Relaxed structures: Fm-3m RbCl(110) on P2/c InTaO4(110)

4 cells of RbCl(110) on 3 of InTaO4(110), with [1-10] along [1-1-1]; the film is strained by −0.2% and −3.7% in the plane and +1.1% along its normal. The learned potential PET-MAD placed the film on the substrate, for up to three pairs of terminations. DFT then relaxed up to 6 Å on each side of the interface, with the rest of the substrate held and the rest of the film rigid, and the same atoms of each slab alone.

The interface (32 Cl, 30 In, 120 O, 32 Rb and 30 Ta atoms), relaxed in r2SCAN+rVV10:
244
Lattice="-5.2742 7.5374 0 -10.212 -7.5374 0 0 0 50.4" pbc="T T F"
O -8.862 -6.435 6.894
O -8.974 1.103 6.894
O -3.812 1.103 6.894
O -8.403 -2.943 6.952
O -8.515 4.595 6.952
O -3.353 4.595 6.952
In -13.776 -0.908 7.533
In -8.614 -0.908 7.533
In -3.451 -0.908 7.533
Ta -8.884 -4.673 7.617
Ta -8.996 2.865 7.617
Ta -3.834 2.865 7.617
O -10.604 -4.307 8.036
O -10.716 3.231 8.036
O -5.554 3.231 8.036
O -11.924 -0.308 8.165
O -6.762 -0.308 8.165
O -1.6 -0.308 8.165
O -8.005 -4.938 9.242
O -8.117 2.599 9.242
O -2.955 2.599 9.242
O -9.637 -1.271 9.341
O -4.475 -1.271 9.341
O -4.587 6.267 9.341
Ta -11.321 -0.352 9.9
Ta -6.159 -0.352 9.9
Ta -0.997 -0.352 9.9
In -11.323 -4.101 9.964
In -6.161 -4.101 9.964
In -6.273 3.436 9.964
O -10.487 -6.153 10.146
O -10.599 1.384 10.146
O -5.437 1.384 10.146
O -12.259 -2.229 10.172
O -7.097 -2.229 10.172
O -7.209 5.309 10.172
O -12.985 0.034 10.945
O -7.823 0.034 10.945
O -2.661 0.034 10.945
O -9.528 -3.575 11.013
O -9.64 3.963 11.013
O -4.478 3.963 11.013
In -8.725 -5.672 11.225
Ta -13.911 -1.862 11.207
Ta -8.749 -1.862 11.207
Ta -3.587 -1.862 11.207
In -8.837 1.866 11.225
In -3.675 1.866 11.225
O -10.383 -0.905 11.744
O -5.221 -0.905 11.744
O -5.333 6.632 11.744
O -12.12 -4.673 11.909
O -6.958 -4.673 11.909
O -7.07 2.865 11.909
O -13.165 -1.99 12.937
O -8.003 -1.99 12.937
O -2.841 -1.99 12.937
O -9.694 -5.754 13.095
O -9.806 1.784 13.095
O -4.644 1.784 13.095
Ta -11.334 -4.771 13.627
In -11.39 -0.982 13.61
In -6.228 -0.982 13.61
Ta -11.446 2.767 13.627
Ta -6.284 2.767 13.627
In -6.34 6.556 13.61
O -10.584 -3.045 13.819
O -5.422 -3.045 13.819
O -5.534 4.492 13.819
O -12.387 0.878 13.852
O -7.225 0.878 13.852
O -2.063 0.878 13.852
O -7.812 -4.42 14.689
O -14.778 -0.497 14.722
O -9.616 -0.497 14.722
O -4.454 -0.497 14.722
O -7.925 3.117 14.689
O -2.763 3.117 14.689
Ta -8.753 -6.309 14.914
In -8.809 -2.56 14.931
In -3.647 -2.56 14.931
Ta -8.865 1.229 14.914
Ta -3.703 1.229 14.914
In -3.759 4.977 14.931
O -10.393 -5.325 15.446
O -10.506 2.212 15.446
O -5.344 2.212 15.446
O -12.197 -1.552 15.604
O -7.035 -1.552 15.604
O -7.147 5.985 15.604
O -13.277 1.113 16.646
O -8.115 1.113 16.646
O -2.953 1.113 16.646
O -9.806 -2.651 16.804
O -4.644 -2.651 16.804
O -4.756 4.886 16.804
In -11.39 -5.416 17.32
Ta -11.446 -1.668 17.337
Ta -6.284 -1.668 17.337
In -11.503 2.121 17.32
In -6.34 2.121 17.32
Ta -6.396 5.87 17.337
O -10.696 0.058 17.529
O -5.534 0.058 17.529
O -0.372 0.058 17.529
O -12.387 -3.556 17.561
O -7.225 -3.556 17.561
O -7.337 3.981 17.561
O -9.616 -4.931 18.431
O -13.087 -1.317 18.399
O -7.925 -1.317 18.399
O -2.763 -1.318 18.399
O -9.728 2.606 18.431
O -4.566 2.606 18.431
Ta -8.865 -3.206 18.623
In -14.084 0.543 18.64
In -8.921 0.543 18.64
In -3.759 0.543 18.64
Ta -8.977 4.332 18.623
Ta -3.816 4.332 18.623
O -10.506 -2.223 19.156
O -5.344 -2.223 19.156
O -5.456 5.315 19.156
O -12.309 1.551 19.314
O -7.147 1.551 19.314
O -1.985 1.551 19.314
O -8.193 4.213 20.325
O -3.022 4.234 20.338
O -8.113 -3.312 20.36
O -9.83 -7.082 20.508
O -9.925 0.45 20.51
O -4.762 0.446 20.535
In -11.452 -2.311 21.043
In -6.33 -2.32 21.045
Ta -11.561 1.431 21.034
Ta -6.379 1.423 21.041
In -6.441 5.249 20.988
Ta -1.257 1.433 21.056
O -10.788 3.149 21.189
O -5.599 3.125 21.24
O -10.667 -4.401 21.286
O -12.482 -0.469 21.319
O -7.316 -0.474 21.327
O -2.183 -0.456 21.311
O -7.926 -5.756 22.109
O -9.687 -1.825 22.144
O -4.561 -1.819 22.146
O -8.027 1.78 22.097
O -2.901 1.784 22.084
O -4.692 5.699 22.115
In -9.01 3.643 22.25
Ta -14.168 -0.109 22.323
In -3.798 3.668 22.304
In -8.89 -3.881 22.396
Ta -8.967 -0.088 22.362
Ta -3.819 -0.092 22.412
O -10.564 -6.698 22.889
O -10.627 0.906 22.851
O -7.206 4.569 22.882
O -12.225 -2.923 23.02
O -5.496 0.845 22.957
O -7.024 -3.073 23.056
O -13.674 -0.148 24.101
O -8.422 -0.124 24.135
O -3.154 -0.121 24.145
O -9.667 3.782 24.216
O -4.505 3.862 24.252
O -9.709 -3.666 24.351
In -11.778 0.52 24.534
Ta -6.289 4.247 24.473
Ta -6.093 -3.348 24.676
Ta -11.446 -3.237 24.705
In -6.583 0.532 24.779
In -1.246 0.528 24.76
O -1.884 2.544 25.013
O -12.117 2.466 25.144
O -6.139 -1.536 25.221
O -11.235 -1.334 25.162
O -6.847 2.631 25.219
O -6.431 5.857 25.365
Rb -8.983 -1.503 26.758
Rb -3.49 -1.287 26.773
Rb -4.158 2.631 26.941
Cl -10.574 -6.928 27.093
Cl -5.4 -3.618 27.348
Cl -11.797 -3.128 27.331
Cl -6.579 0.565 27.367
Rb -7.829 -5.524 27.608
Rb -8.561 2.36 29.349
Rb -13.733 -1.436 29.414
Cl -5.993 4.205 29.441
Cl -11.114 0.41 29.491
Cl -3.475 0.479 29.538
Cl -8.605 -3.271 29.622
Rb -11.17 -5.181 29.684
Rb -6.002 -1.467 29.711
Cl -9.763 -7.064 31.855
Rb -7.21 -5.18 31.855
Cl -12.4 -3.295 31.855
Cl -4.657 -3.295 31.855
Rb -9.847 -1.411 31.855
Rb -2.104 -1.411 31.855
Cl -7.294 0.473 31.855
Rb -4.741 2.358 31.855
Rb -11.082 -5.18 34.197
Cl -8.529 -3.295 34.197
Rb -13.719 -1.411 34.197
Rb -5.976 -1.411 34.197
Cl -11.166 0.473 34.197
Cl -3.423 0.473 34.197
Rb -8.613 2.358 34.197
Cl -6.06 4.242 34.197
Cl -9.763 -7.064 36.539
Rb -7.21 -5.18 36.539
Cl -12.4 -3.295 36.539
Cl -4.657 -3.295 36.539
Rb -9.847 -1.411 36.539
Rb -2.104 -1.411 36.539
Cl -7.294 0.473 36.539
Rb -4.741 2.358 36.539
Rb -11.082 -5.18 38.881
Cl -8.529 -3.295 38.881
Rb -13.719 -1.411 38.881
Rb -5.976 -1.411 38.881
Cl -11.166 0.473 38.881
Cl -3.423 0.473 38.881
Rb -8.613 2.358 38.881
Cl -6.06 4.242 38.881
Rb -7.201 -5.176 41.242
Rb -9.838 -1.407 41.242
Rb -2.095 -1.407 41.242
Rb -4.732 2.362 41.242
Cl -9.755 -7.055 41.271
Cl -12.392 -3.286 41.271
Cl -4.649 -3.286 41.271
Cl -7.286 0.482 41.271
Rb -11.081 -5.176 43.503
Cl -8.521 -3.297 43.504
Rb -13.718 -1.407 43.503
Rb -5.975 -1.407 43.503
Cl -11.158 0.472 43.504
Cl -3.415 0.472 43.504
Rb -8.612 2.361 43.503
Cl -6.052 4.241 43.504

The strained slab of Fm-3m RbCl(110) alone (32 Cl and 32 Rb atoms), relaxed in r2SCAN+rVV10:
64
Lattice="-5.2742 7.5374 0 -10.212 -7.5374 0 0 0 30.24" pbc="T T F"
Cl -9.726 -7.075 6.979
Rb -7.193 -5.173 7.009
Cl -12.395 -3.328 6.976
Cl -4.623 -3.298 6.984
Rb -9.861 -1.428 7.005
Rb -2.086 -1.4 7.004
Cl -7.29 0.448 6.981
Rb -4.754 2.343 6.999
Rb -11.068 -5.199 9.237
Cl -8.525 -3.301 9.239
Rb -13.702 -1.433 9.239
Rb -5.964 -1.424 9.239
Cl -11.16 0.468 9.237
Cl -3.417 0.471 9.24
Rb -8.599 2.343 9.239
Cl -6.052 4.236 9.233
Cl -9.759 -7.079 11.615
Rb -7.206 -5.194 11.615
Cl -12.396 -3.31 11.615
Cl -4.653 -3.31 11.615
Rb -9.843 -1.425 11.615
Rb -2.1 -1.425 11.615
Cl -7.29 0.459 11.615
Rb -4.737 2.343 11.615
Rb -11.078 -5.194 13.957
Cl -8.524 -3.31 13.957
Rb -13.715 -1.425 13.957
Rb -5.971 -1.425 13.957
Cl -11.162 0.459 13.957
Cl -3.418 0.459 13.957
Rb -8.609 2.343 13.957
Cl -6.056 4.228 13.957
Cl -9.759 -7.079 16.299
Rb -7.206 -5.194 16.299
Cl -12.396 -3.31 16.299
Cl -4.653 -3.31 16.299
Rb -9.843 -1.425 16.299
Rb -2.1 -1.425 16.299
Cl -7.29 0.459 16.299
Rb -4.737 2.343 16.299
Rb -11.078 -5.194 18.641
Cl -8.524 -3.31 18.641
Rb -13.715 -1.425 18.641
Rb -5.971 -1.425 18.641
Cl -11.162 0.459 18.641
Cl -3.418 0.459 18.641
Rb -8.609 2.343 18.641
Cl -6.056 4.228 18.641
Cl -9.751 -7.069 21.032
Rb -7.197 -5.19 21.002
Cl -12.388 -3.301 21.032
Cl -4.645 -3.301 21.032
Rb -9.834 -1.421 21.002
Rb -2.091 -1.422 21.002
Cl -7.282 0.468 21.032
Rb -4.728 2.347 21.002
Rb -11.076 -5.191 23.263
Cl -8.517 -3.311 23.264
Rb -13.714 -1.422 23.263
Rb -5.971 -1.422 23.263
Cl -11.154 0.458 23.264
Cl -3.41 0.458 23.264
Rb -8.608 2.347 23.263
Cl -6.048 4.226 23.264
